Relaxed crystal structures

MoP2 (P-6m2), relaxed in r2SCAN:
{"group": "P-6m2", "cell": {"a": 3.347, "c": 5.074}, "sites": [["Mo", "1a", 0, 0, 0], ["P", "2h", "1/3", "2/3", 0.2857]]}

MoP2 (P63/mmc), relaxed in r2SCAN:
{"group": "P6_3/mmc", "cell": {"a": 3.366, "c": 10.069}, "sites": [["Mo", "2c", "1/3", "2/3", 0.25], ["P", "4e", 0, 0, 0.107]]}

VMo2P3 (P-62m), relaxed in r2SCAN:
{"group": "P-62m", "cell": {"a": 5.542, "c": 3.162}, "sites": [["V", "1a", 0, 0, 0], ["Mo", "2c", "1/3", "2/3", 0], ["P", "3g", 0.3244, 0, 0.5]]}

MoP2 (I4/mcm), relaxed in r2SCAN:
{"group": "I4/mcm", "cell": {"a": 5.523, "c": 5.724}, "sites": [["Mo", "4a", 0, 0, 0.25], ["P", "8h", 0.1422, 0.6422, 0]]}

Mo2CuB3 (P-6m2), relaxed in r2SCAN:
{"group": "P-6m2", "cell": {"a": 3.249, "c": 6.464}, "sites": [["Mo", "2g", 0, 0, 0.2787], ["Cu", "1c", "1/3", "2/3", 0], ["B", "1d", "1/3", "2/3", 0.5], ["B", "1e", "2/3", "1/3", 0], ["B", "1f", "2/3", "1/3", 0.5]]}
